Relaxed structures from a DFT study of interstitial H next to interstitial O in ZrO2 (P21/c)

They can include metastable forms, forms that only their symmetry keeps from distorting, and reference structures, such as a clean host or a free molecule. Many lattices were held, and may come from another functional. Learned potentials proposed many of the starting structures, and made any amorphous part.

A supercell with the defect (1 H, 49 O and 24 Zr atoms, charge -1), relaxed in r2SCAN:
74
Lattice="-6.0151 5.2249 5.2704 -6.0151 -5.2249 5.2704 3.43 0 10.5114" pbc="T T T"
O -3.5 0.898 3.466
Zr -1.767 -0.221 3.764
Zr -4.688 -2.839 4.15
Zr -4.695 2.401 4.155
O -2.963 -1.737 4.468
O -1.098 1.256 5.141
O -5.783 -1.275 5.381
O -0.596 -1.305 5.381
O -5.775 3.938 5.403
O -3.936 -3.479 6.059
O -3.942 1.747 6.1
Zr -2.197 -2.397 6.37
Zr -2.192 2.82 6.389
Zr 0.153 0.14 6.8
Zr -5.115 0.197 6.778
O -3.396 -0.88 7.051
O -6.708 -3.896 7.773
O -6.699 1.319 7.791
O -1.503 1.309 7.758
O -6.228 -1.365 8.012
O -1.125 -1.339 8.021
O -6.2 3.885 8.032
O -4.367 -4.306 8.667
O -4.428 0.747 8.7
O -9.532 0.876 8.701
O 0.852 0.885 8.655
Zr -7.796 -0.235 9.007
Zr -2.634 -0.206 8.993
Zr 2.5 -0.297 9.054
Zr -5.56 -2.823 9.441
Zr -5.531 2.345 9.379
O -3.679 3.19 9.441
O -3.806 -1.753 9.706
O -8.981 -1.741 9.73
O -7.151 1.255 10.406
O -1.949 1.264 10.397
O -6.66 -1.259 10.635
O -1.496 -1.238 10.655
O -4.794 1.696 11.258
O 0.402 1.69 11.291
O -4.885 -3.328 11.423
H -3.403 -4.806 11.526
Zr -3.072 -2.323 11.627
Zr -3.15 2.902 11.566
Zr -6.008 0.228 12.046
Zr -0.828 0.248 12.05
Zr -11.117 0.233 12.06
O -9.382 -0.838 12.322
O -4.229 -0.803 12.331
O 0.865 -0.906 12.441
O -4.554 3.848 12.815
O -2.446 -3.901 12.963
O -7.547 1.341 13.029
O -2.386 1.384 13.015
O -7.058 -1.347 13.262
O -1.929 -1.338 13.277
O -1.961 3.924 13.253
O -5.198 0.929 13.948
Zr -8.691 -0.224 14.304
Zr -3.498 -0.195 14.252
Zr -6.417 -2.838 14.659
Zr -6.363 2.436 14.674
O -4.671 -1.728 14.953
O -4.776 3.632 15.249
O -7.889 1.332 15.631
O -2.814 -3.962 15.656
O -2.833 1.281 15.655
O -7.418 -1.302 15.886
O -9.769 -0.264 16.213
O -5.603 1.691 16.605
Zr -3.921 -2.406 16.874
Zr -3.933 2.849 16.957
Zr -6.824 0.214 17.277
O -5.123 -0.913 17.612

A supercell with the defect (1 H, 49 O and 24 Zr atoms, charge -1), relaxed in HSE06:
74
Lattice="-6.0151 5.2249 5.2704 -6.0151 -5.2249 5.2704 3.43 0 10.5114" pbc="T T T"
O -3.486 0.921 3.439
Zr -1.77 -0.22 3.757
Zr -4.681 -2.838 4.153
Zr -4.691 2.399 4.155
O -2.974 -1.714 4.487
O -1.088 1.259 5.127
O -5.794 -1.278 5.392
O -0.609 -1.301 5.388
O -5.791 3.937 5.411
O -3.921 -3.5 6.04
O -3.927 1.725 6.075
Zr -2.197 -2.395 6.368
Zr -2.196 2.824 6.385
Zr 0.154 0.148 6.8
Zr -5.107 0.198 6.78
O -3.405 -0.904 7.074
O -1.493 1.31 7.749
O -6.694 -3.898 7.762
O -6.685 1.317 7.781
O -6.24 -1.365 8.022
O -1.128 -1.343 8.029
O -6.217 3.881 8.037
O 0.857 0.895 8.642
O -4.36 -4.294 8.656
O -4.41 0.768 8.68
O -9.519 0.897 8.679
Zr -7.802 -0.238 9.003
Zr -2.633 -0.212 8.991
Zr 2.491 -0.299 9.055
Zr -5.555 -2.823 9.444
Zr -5.533 2.339 9.38
O -3.695 3.197 9.465
O -8.995 -1.72 9.749
O -3.816 -1.733 9.727
O -7.14 1.254 10.397
O -1.935 1.26 10.387
O -6.673 -1.26 10.643
O -1.507 -1.241 10.665
O -4.791 1.687 11.252
O 0.413 1.674 11.272
O -4.878 -3.336 11.409
H -3.399 -4.801 11.516
Zr -3.076 -2.316 11.632
Zr -3.158 2.909 11.564
Zr -0.826 0.253 12.049
Zr -11.112 0.235 12.061
Zr -6.005 0.23 12.05
O -9.397 -0.859 12.344
O -4.24 -0.817 12.352
O 0.853 -0.923 12.451
O -4.549 3.868 12.809
O -2.431 -3.895 12.954
O -7.537 1.34 13.02
O -2.374 1.385 13.008
O -7.072 -1.348 13.269
O -1.941 -1.333 13.288
O -1.971 3.929 13.263
O -5.193 0.938 13.934
Zr -8.699 -0.232 14.308
Zr -3.502 -0.196 14.255
Zr -6.416 -2.838 14.661
Zr -6.364 2.425 14.676
O -4.679 -1.714 14.972
O -4.779 3.627 15.246
O -2.801 -3.96 15.648
O -7.881 1.326 15.625
O -2.817 1.278 15.646
O -7.428 -1.309 15.893
O -9.763 -0.26 16.21
O -5.592 1.67 16.584
Zr -3.925 -2.404 16.873
Zr -3.941 2.848 16.954
Zr -6.824 0.214 17.28
O -5.135 -0.931 17.63

A supercell with the defect (1 H, 49 O and 24 Zr atoms, charge -1), relaxed in PBEsol:
74
Lattice="-6.0151 5.2249 5.2704 -6.0151 -5.2249 5.2704 3.43 0 10.5114" pbc="T T T"
O -3.491 0.906 3.455
Zr -1.764 -0.227 3.763
Zr -4.69 -2.846 4.15
Zr -4.698 2.392 4.155
O -2.97 -1.73 4.473
O -1.092 1.255 5.138
O -5.786 -1.276 5.383
O -0.602 -1.303 5.381
O -5.778 3.937 5.406
O -3.928 -3.488 6.051
O -3.933 1.737 6.089
Zr -2.193 -2.39 6.369
Zr -2.19 2.827 6.388
Zr 0.154 0.148 6.799
Zr -5.115 0.203 6.777
O -3.401 -0.888 7.059
O -6.703 -3.895 7.771
O -6.696 1.318 7.789
O -1.498 1.309 7.755
O -6.231 -1.365 8.014
O -1.122 -1.342 8.02
O -6.204 3.882 8.034
O -4.363 -4.301 8.663
O -4.417 0.757 8.692
O -9.527 0.882 8.692
O 0.857 0.889 8.652
Zr -7.797 -0.242 9.005
Zr -2.63 -0.213 8.991
Zr 2.502 -0.303 9.053
Zr -5.562 -2.828 9.44
Zr -5.538 2.337 9.38
O -3.691 3.194 9.456
O -8.988 -1.735 9.738
O -3.811 -1.745 9.712
O -7.15 1.252 10.405
O -1.948 1.264 10.394
O -6.663 -1.26 10.637
O -1.497 -1.236 10.655
O -4.795 1.696 11.26
O 0.406 1.687 11.284
O -4.876 -3.332 11.415
H -3.393 -4.786 11.533
Zr -3.071 -2.313 11.626
Zr -3.153 2.914 11.563
Zr -6.012 0.235 12.048
Zr -0.831 0.256 12.05
Zr -11.119 0.239 12.061
O -9.393 -0.851 12.334
O -4.236 -0.807 12.338
O 0.861 -0.909 12.441
O -4.552 3.862 12.81
O -2.445 -3.9 12.96
O -7.547 1.341 13.029
O -2.383 1.385 13.015
O -7.063 -1.348 13.264
O -1.931 -1.339 13.278
O -1.964 3.924 13.255
O -5.196 0.929 13.945
Zr -8.693 -0.232 14.306
Zr -3.497 -0.203 14.253
Zr -6.422 -2.845 14.659
Zr -6.367 2.424 14.676
O -4.675 -1.726 14.959
O -4.775 3.624 15.243
O -7.889 1.329 15.633
O -2.811 -3.963 15.655
O -2.828 1.277 15.655
O -7.419 -1.304 15.886
O -9.763 -0.26 16.212
O -5.598 1.685 16.599
Zr -3.921 -2.399 16.873
Zr -3.931 2.854 16.956
Zr -6.828 0.218 17.276
O -5.129 -0.919 17.617

A supercell with the defect (1 H, 49 O and 24 Zr atoms, charge -1), relaxed in RPBE:
74
Lattice="-6.0151 5.2249 5.2704 -6.0151 -5.2249 5.2704 3.43 0 10.5114" pbc="T T T"
O -3.519 0.869 3.499
Zr -1.765 -0.225 3.77
Zr -4.689 -2.843 4.149
Zr -4.697 2.399 4.156
O -2.947 -1.764 4.445
O -1.108 1.251 5.151
O -5.771 -1.269 5.374
O -0.586 -1.306 5.378
O -5.762 3.941 5.396
O -3.953 -3.45 6.083
O -3.96 1.775 6.129
Zr -2.196 -2.394 6.372
Zr -2.19 2.821 6.39
Zr -7.356 2.855 6.449
Zr 0.151 0.14 6.804
Zr -5.118 0.202 6.778
O -3.38 -0.85 7.024
O -6.723 -3.893 7.781
O -6.711 1.323 7.799
O -1.512 1.31 7.764
O -6.216 -1.369 8.005
O -1.121 -1.339 8.02
O -6.185 3.887 8.027
O -4.375 -4.315 8.673
O -4.445 0.723 8.723
O -9.549 0.848 8.73
O 0.846 0.875 8.672
Zr -7.793 -0.238 9.009
Zr -2.635 -0.206 8.997
Zr -5.565 -2.827 9.44
Zr -5.531 2.347 9.378
O -3.666 3.179 9.41
O -8.963 -1.77 9.704
O -3.794 -1.777 9.684
O -7.162 1.253 10.412
O -1.96 1.265 10.404
O -6.648 -1.257 10.631
O -1.488 -1.234 10.653
O -4.795 1.704 11.263
O 0.391 1.708 11.314
O -4.895 -3.317 11.442
H -3.402 -4.81 11.522
Zr -3.071 -2.326 11.625
Zr -3.143 2.902 11.561
Zr -6.008 0.232 12.044
Zr -11.12 0.239 12.058
Zr -0.83 0.249 12.054
O -9.365 -0.812 12.29
O -4.216 -0.785 12.31
O 0.875 -0.888 12.431
O -4.555 3.837 12.818
O -2.46 -3.906 12.967
O -7.555 1.344 13.033
O -2.394 1.386 13.019
O -1.949 3.918 13.245
O -7.045 -1.347 13.258
O -1.918 -1.347 13.272
O -5.204 0.917 13.967
Zr -8.686 -0.223 14.296
Zr -3.491 -0.198 14.252
Zr -3.507 4.922 14.32
Zr -6.417 -2.841 14.658
Zr -6.363 2.436 14.676
O -4.661 -1.742 14.934
O -4.774 3.631 15.248
O -7.895 1.333 15.633
O -2.826 -3.962 15.661
O -2.848 1.282 15.661
O -7.409 -1.295 15.881
O -9.785 -0.266 16.204
O -5.615 1.713 16.634
Zr -3.916 -2.401 16.874
Zr -6.825 0.217 17.277
O -5.109 -0.893 17.591
